Relaxed structures from a DFT study of an O vacancy holding one H in amorphous In-Ga oxide (In:Ga = 3:1)

They can include metastable forms and reference structures, such as a clean host or a free molecule. Learned potentials proposed many of the starting structures, and made any amorphous part.

A periodic cell (Ga18HIn54O107, charge +1), relaxed in HSE06:
180
Lattice="13.2832 0 0 0 13.2832 0 0 0 13.2832" pbc="T T T"
O 0.121 0.375 0.05
O 5.116 2.319 0.242
In 0.717 2.62 0.163
In 10.842 2.093 0.339
O 4.012 4.805 0.277
O 13.055 5.131 0.323
O 5.672 7.534 0.307
O 12.81 11.065 0.298
O 9.939 11.111 0.436
In 12.311 7.187 0.866
O 5.326 12.68 0.989
Ga 9.444 12.753 1.117
Ga 11.358 10.086 1.295
In 3.887 1.043 1.449
In 9.509 5.394 1.366
Ga 8.395 8.809 1.401
O 3.055 8.777 1.456
O 2.264 12.912 1.487
O 7.428 1.656 1.588
In 6.56 3.521 1.586
O 6.862 9.788 1.629
O 12.271 2.786 1.701
O 10.338 0.86 1.946
O 8.407 7.06 1.924
In 2.934 10.943 1.868
O 1.695 3.179 2.085
In 5.165 8.468 2.071
In 0.194 12.505 2.06
In 3.201 4.74 2.311
O 12.278 8.683 2.345
In 13.038 4.626 2.521
O 1.405 5.882 2.523
O 11.279 5.971 2.459
O 9.765 9.426 2.477
In 6.436 11.6 2.547
O 8.137 4.478 2.711
O 11.718 11.432 2.678
O 4.928 3.645 2.813
O 8.511 12.318 2.787
O 3.997 6.629 2.932
O 4.632 10.518 2.902
O 1.198 10.844 2.85
In 2.129 7.745 3.065
O 3.42 1.178 3.425
In 7.909 1.065 3.474
In 11.595 1.793 3.517
O 0.018 0.594 3.693
In 7.554 6.233 3.741
In 10.761 7.818 3.692
O 6.213 7.934 3.86
In 10.02 11.133 3.868
O 6.156 13.16 3.926
In 1.626 2.259 4.041
In 13.145 9.98 4.065
O 12.862 3.403 4.32
O 9.684 1.867 4.418
O 0.672 8.085 4.429
Ga 4.476 0.231 4.572
O 3.55 8.645 4.554
Ga 4.612 7.053 4.672
O 8.825 7.716 4.762
Ga 4.491 10.239 4.816
O 7.033 2.426 4.89
In 5.085 3.535 4.88
O 2.948 3.885 4.894
O 5.721 5.583 4.908
O 11.303 9.549 4.872
O 6.349 10.475 4.923
Ga 7.416 8.912 5.205
O 3.751 11.953 5.211
O 11.409 6.684 5.346
In 8.855 3.434 5.519
O 8.251 5.346 5.549
O 8.775 10.377 5.453
O 10.985 12.257 5.497
O 0.444 11.209 5.723
O 4.521 1.601 5.849
In 13.064 13.209 5.882
O 1.482 1.386 5.968
In 13.271 7.131 6.117
O 11.714 1.571 6.228
In 7.412 11.879 6.183
In 9.821 0.525 6.342
O 3.575 6.678 6.322
In 12.359 3.603 6.461
O 0.565 5.175 6.553
In 9.712 6.601 6.556
O 6.577 7.982 6.636
In 2.583 4.881 6.738
O 4.335 9.787 6.73
In 10.531 10.239 6.672
Ga 3.01 1.687 6.941
In 6.507 1.673 6.894
O 10.404 4.357 6.851
In 6.536 5.836 6.882
O 5.87 3.778 6.968
Ga 3.143 8.359 7.024
O 1.332 8.603 7.065
O 5.864 12.889 7.183
Ga 0.689 10.342 7.311
In 3.907 11.803 7.298
O 8.602 2.277 7.366
O 10.163 8.382 7.632
O 3.073 3.228 7.934
O 7.411 10.595 7.982
O 13.125 12.849 8.018
O 12.295 10.056 8.117
O 9.963 11.709 8.088
O 3.262 0.351 8.179
O 8.316 5.946 8.163
O 12.57 6.927 8.162
In 5.889 9.197 8.287
O 2.07 11.098 8.262
O 12.847 3.728 8.58
In 9.161 3.997 8.62
O 5.414 5.804 8.718
Ga 11.623 8.372 8.746
O 3.8 8.385 8.834
H 7.934 0.521 8.868
O 5.926 1.738 8.885
Ga 0.108 5.498 8.966
In 5.438 3.69 9.117
O 2.033 5.418 9.094
O 4.797 11.165 9.172
Ga 8.507 11.33 9.174
In 11.635 12.091 9.216
In 1.492 13.149 9.187
O 7.792 13.113 9.529
In 5.471 13.151 9.49
O 10.84 0.708 9.808
Ga 7.248 6.299 9.848
O 6.938 8.198 9.796
In 2.11 3.375 9.882
O 7.366 4.23 9.875
In 3.873 6.599 9.932
O 0.89 1.701 10.02
In 12.105 2.336 9.998
In 3.033 10.27 10.006
O 10.323 3.724 10.34
O 11.378 8.561 10.511
O 4.069 3.503 10.692
O 12.96 5.614 10.769
O 9.311 11.367 10.811
O 2.467 12.318 10.761
O 1.464 9.421 11.016
O 12.52 11.589 10.98
In 9.218 0.357 11.138
O 8.654 6.221 11.112
O 5.683 6.39 11.196
O 4.352 9.43 11.548
O 5.34 13.237 11.527
In 8.305 4.028 11.728
O 2.952 6.816 11.738
O 8.069 1.925 11.836
In 9.91 7.774 11.763
In 6.299 8.521 11.781
In 12.859 9.527 11.804
O 6.762 10.574 11.874
O 1.824 3.849 12.029
In 11.494 4.728 11.969
O 12.271 2.742 12.114
In 1.202 5.875 12.208
Ga 8.508 10.856 12.443
In 4.988 11.415 12.428
Ga 3.704 3.234 12.506
Ga 12.152 12.459 12.547
In 2.635 8.715 12.646
In 2.02 12.907 12.632
O 10.666 0.236 12.668
O 8.468 8.896 12.78
Ga 5.44 5.822 12.929
In 6.598 0.884 12.991
O 2.663 1.653 13.032
O 10.65 6.313 13.034
O 0.668 7.818 13.012
O 8.125 12.704 13.043
O 11.338 8.851 13.111
O 3.032 11.028 13.087
O 6.931 4.718 13.222
O 9.808 3.836 13.257

A periodic cell (Ga18HIn54O107, charge +1), relaxed in r2SCAN:
180
Lattice="13.2832 0 0 0 13.2832 0 0 0 13.2832" pbc="T T T"
O 13.172 0.377 0.061
In 0.695 2.596 0.111
O 7.951 12.434 0.064
In 10.861 2.051 0.175
O 5.114 2.304 0.213
O 4.021 4.786 0.291
O 12.992 5.182 0.281
O 12.901 11.062 0.328
O 10.259 11.376 0.295
O 5.681 7.543 0.358
In 12.23 7.217 0.817
O 5.219 12.675 0.961
Ga 9.37 12.753 1.201
In 9.489 5.389 1.321
Ga 11.4 10.121 1.326
In 3.803 1.055 1.39
O 2.174 12.944 1.433
O 7.488 1.617 1.533
In 6.558 3.481 1.549
O 3.055 8.806 1.465
Ga 8.346 8.815 1.517
O 12.244 2.826 1.608
O 6.819 9.798 1.702
O 10.452 0.808 1.807
In 2.931 10.993 1.859
O 1.718 3.15 2.028
In 0.153 12.523 2.045
O 8.541 7.092 2.07
In 5.123 8.501 2.11
In 3.214 4.719 2.329
O 12.25 8.683 2.349
O 11.256 5.973 2.428
O 9.75 9.578 2.436
In 13.022 4.659 2.454
O 1.418 5.877 2.465
In 6.418 11.666 2.469
O 8.147 4.445 2.721
O 4.945 3.592 2.806
O 11.744 11.432 2.765
O 4.006 6.62 2.937
O 4.62 10.589 2.936
O 1.22 10.891 2.889
O 8.546 12.343 2.885
In 2.127 7.742 3.037
O 3.385 1.155 3.4
In 11.608 1.83 3.415
In 7.87 1.09 3.478
O 0.009 0.612 3.692
In 10.71 7.812 3.653
In 7.537 6.222 3.752
O 6.221 7.937 3.873
In 10.036 11.157 3.949
O 6.142 13.183 3.895
In 1.614 2.276 4.004
In 13.148 9.987 4.054
O 12.871 3.436 4.244
O 9.706 1.849 4.364
O 0.68 8.092 4.404
Ga 4.462 0.241 4.548
O 3.565 8.664 4.524
Ga 4.612 7.065 4.682
O 8.824 7.763 4.8
Ga 4.48 10.273 4.834
O 7.061 2.443 4.895
In 5.102 3.514 4.878
O 2.963 3.898 4.856
O 5.708 5.569 4.908
O 11.3 9.527 4.873
O 6.345 10.481 5.002
Ga 7.386 8.912 5.232
O 11.402 6.68 5.304
O 3.761 11.988 5.255
In 8.899 3.495 5.411
O 8.795 10.386 5.53
O 8.246 5.381 5.553
O 0.438 11.221 5.716
O 10.974 12.229 5.698
O 4.564 1.594 5.845
In 13.098 13.237 5.864
O 1.482 1.442 5.956
In 13.267 7.146 6.077
O 11.775 1.632 6.162
In 9.888 0.692 6.349
O 3.587 6.704 6.322
In 7.442 11.819 6.303
In 12.402 3.661 6.393
O 0.608 5.197 6.469
In 9.733 6.634 6.562
O 6.527 7.965 6.635
In 2.616 4.894 6.728
O 4.296 9.805 6.741
In 10.579 10.194 6.7
O 10.439 4.405 6.801
Ga 3.028 1.715 6.908
In 6.579 1.681 6.942
In 6.524 5.831 6.89
O 5.881 3.762 6.988
Ga 3.117 8.372 7.028
O 1.308 8.623 7.062
O 5.94 12.899 7.243
O 8.653 2.361 7.281
Ga 0.709 10.377 7.307
In 3.96 11.852 7.347
O 10.196 8.386 7.703
O 3.126 3.244 7.931
O 13.18 12.861 7.996
O 3.283 0.4 8.143
O 8.329 5.993 8.149
O 12.572 6.911 8.108
O 7.411 10.513 8.053
H 9.467 12.267 8.056
O 12.314 10.091 8.157
In 5.82 9.174 8.289
O 2.092 11.122 8.255
O 9.909 11.461 8.387
O 12.91 3.758 8.52
In 9.167 4.044 8.566
O 5.43 5.812 8.735
O 3.767 8.373 8.843
Ga 11.688 8.359 8.788
Ga 0.137 5.526 8.945
O 6.125 1.716 8.971
In 5.455 3.648 9.127
O 2.061 5.452 9.056
O 4.828 11.153 9.197
In 11.745 12.096 9.228
In 1.562 13.187 9.169
O 10.844 0.788 9.37
In 5.873 13.033 9.523
Ga 8.339 10.863 9.559
Ga 7.236 6.334 9.833
O 6.932 8.23 9.803
In 12.149 2.365 9.913
In 2.115 3.404 9.87
O 7.378 4.273 9.855
O 7.953 12.671 9.868
O 0.908 1.712 10.016
In 3.868 6.578 9.956
In 3.025 10.26 9.991
O 10.277 3.626 10.298
O 11.574 8.361 10.56
In 9.193 0.839 10.663
O 4.076 3.567 10.69
O 12.986 5.585 10.738
O 2.397 12.274 10.776
O 9.37 10.276 10.908
O 1.455 9.379 10.966
O 8.639 6.309 11.096
O 12.383 11.566 11.064
O 5.684 6.405 11.224
O 5.332 13.253 11.502
O 4.344 9.42 11.554
In 8.264 4.122 11.729
In 9.842 7.991 11.704
O 6.745 10.603 11.726
O 7.96 1.989 11.807
O 2.966 6.818 11.783
In 6.296 8.524 11.813
In 12.876 9.533 11.828
In 11.451 4.793 11.926
O 12.29 2.804 12.015
O 1.83 3.874 12.024
In 1.191 5.899 12.223
O 10.506 0.382 12.25
In 4.92 11.423 12.356
Ga 3.689 3.226 12.494
Ga 8.474 10.813 12.469
Ga 11.807 12.347 12.648
In 1.787 12.834 12.614
In 2.615 8.744 12.654
O 2.611 1.615 12.943
In 6.603 0.807 12.968
Ga 5.412 5.847 12.96
O 10.561 6.391 12.974
O 0.647 7.856 13.034
O 8.38 8.92 12.954
O 11.283 8.93 13.121
O 2.96 11.009 13.069
O 9.808 3.839 13.196
O 6.96 4.797 13.276

A periodic cell (Ga18HIn54O107, charge +1), relaxed in HSE06:
180
Lattice="13.2832 0 0 0 13.2832 0 0 0 13.2832" pbc="T T T"
O 7.972 12.449 0.047
O 13.181 0.363 0.066
In 0.699 2.594 0.112
In 10.866 2.067 0.183
O 5.097 2.285 0.223
O 4.017 4.78 0.285
O 13.004 5.191 0.283
O 12.905 11.056 0.327
O 10.268 11.374 0.308
O 5.668 7.542 0.358
In 12.24 7.218 0.813
O 5.235 12.674 0.958
Ga 9.386 12.758 1.194
In 9.511 5.398 1.333
Ga 11.409 10.117 1.329
In 3.805 1.02 1.38
O 2.177 12.921 1.44
O 7.46 1.627 1.548
In 6.548 3.487 1.548
O 3.052 8.791 1.462
Ga 8.359 8.815 1.531
O 12.258 2.829 1.598
O 6.831 9.785 1.748
O 10.432 0.84 1.81
In 2.918 10.966 1.864
O 1.714 3.156 2.036
O 8.567 7.095 2.084
In 5.126 8.495 2.117
In 0.155 12.513 2.051
In 3.218 4.717 2.32
O 12.246 8.671 2.348
O 11.274 5.969 2.426
O 9.762 9.578 2.446
In 13.033 4.657 2.452
O 1.428 5.864 2.489
In 6.418 11.662 2.463
O 8.126 4.476 2.684
O 4.958 3.635 2.818
O 11.747 11.43 2.76
O 4.003 6.615 2.946
O 4.617 10.59 2.926
O 1.213 10.887 2.89
O 8.554 12.35 2.876
In 2.138 7.727 3.045
O 3.403 1.153 3.383
In 11.608 1.84 3.399
In 7.871 1.089 3.475
O 13.276 0.616 3.677
In 10.72 7.82 3.656
In 7.543 6.22 3.753
O 6.226 7.916 3.871
In 10.042 11.155 3.942
O 6.152 13.174 3.881
In 1.622 2.264 3.988
In 13.156 9.985 4.061
O 12.851 3.433 4.237
O 9.705 1.881 4.35
O 0.694 8.097 4.402
Ga 4.476 0.242 4.54
O 3.59 8.663 4.512
Ga 4.615 7.057 4.687
O 8.827 7.758 4.802
Ga 4.493 10.272 4.833
O 7.063 2.434 4.9
In 5.107 3.519 4.885
O 2.971 3.872 4.867
O 5.708 5.569 4.934
O 11.31 9.536 4.865
O 6.354 10.467 5.01
Ga 7.389 8.9 5.235
O 11.405 6.708 5.312
O 3.792 11.988 5.26
In 8.884 3.487 5.445
O 8.247 5.375 5.543
O 8.805 10.387 5.529
O 0.43 11.234 5.715
O 10.975 12.226 5.68
O 4.57 1.595 5.834
O 1.484 1.425 5.919
In 13.088 13.243 5.861
In 13.274 7.147 6.074
O 11.76 1.623 6.172
In 9.867 0.679 6.291
O 3.556 6.703 6.313
In 7.447 11.81 6.299
In 12.379 3.66 6.382
O 0.594 5.193 6.448
In 9.729 6.633 6.549
O 6.529 7.958 6.641
In 2.594 4.89 6.704
O 4.298 9.805 6.743
In 10.589 10.192 6.686
O 10.427 4.411 6.795
Ga 3.022 1.723 6.879
In 6.579 1.683 6.948
In 6.53 5.824 6.899
O 5.889 3.758 7
Ga 3.115 8.375 7.03
O 1.311 8.642 7.038
O 5.961 12.9 7.241
O 8.648 2.375 7.297
Ga 0.713 10.392 7.304
In 3.968 11.855 7.347
O 10.216 8.382 7.679
O 3.089 3.248 7.902
H 9.498 12.276 8.033
O 13.195 12.855 8
O 3.262 0.397 8.103
O 8.329 5.988 8.147
O 12.612 6.933 8.115
O 12.315 10.095 8.145
O 7.412 10.515 8.053
In 5.821 9.176 8.279
O 2.1 11.122 8.256
O 9.933 11.479 8.379
O 12.852 3.777 8.502
In 9.175 4.053 8.573
O 5.428 5.798 8.743
O 3.768 8.374 8.837
Ga 11.694 8.364 8.78
Ga 0.127 5.519 8.949
O 6.093 1.709 8.961
In 5.48 3.648 9.143
O 2.047 5.435 9.069
O 4.822 11.172 9.197
In 11.764 12.111 9.229
In 1.571 13.212 9.162
O 10.871 0.788 9.449
Ga 8.373 10.885 9.527
In 5.888 13.033 9.524
Ga 7.235 6.34 9.841
O 6.889 8.225 9.805
In 12.151 2.391 9.917
In 2.142 3.407 9.863
O 7.39 4.279 9.866
In 3.868 6.59 9.944
O 7.961 12.674 9.875
O 0.91 1.747 9.966
In 3.014 10.278 9.995
O 10.284 3.661 10.3
O 11.546 8.381 10.551
In 9.207 0.804 10.709
O 4.084 3.526 10.688
O 12.978 5.576 10.741
O 2.355 12.29 10.781
O 9.321 10.275 10.912
O 1.448 9.416 10.987
O 8.628 6.324 11.107
O 12.334 11.549 11.068
O 5.663 6.411 11.225
O 4.312 9.428 11.544
O 5.362 13.236 11.503
In 8.269 4.118 11.735
In 9.841 7.986 11.722
O 7.97 1.983 11.805
O 2.94 6.822 11.751
In 6.253 8.52 11.808
In 12.863 9.531 11.82
O 6.702 10.571 11.824
In 11.457 4.794 11.936
O 12.292 2.807 12.02
O 1.835 3.865 12.025
In 1.186 5.888 12.207
O 10.506 0.384 12.3
In 4.906 11.432 12.371
Ga 3.686 3.213 12.497
Ga 8.45 10.803 12.48
In 2.602 8.735 12.647
In 1.779 12.822 12.631
Ga 11.807 12.338 12.661
In 6.608 0.812 12.974
O 2.598 1.605 12.959
Ga 5.408 5.842 12.957
O 10.572 6.387 12.976
O 0.646 7.842 13.018
O 8.402 8.923 12.975
O 11.297 8.923 13.121
O 2.968 11.016 13.081
O 9.809 3.849 13.201
O 6.928 4.763 13.249
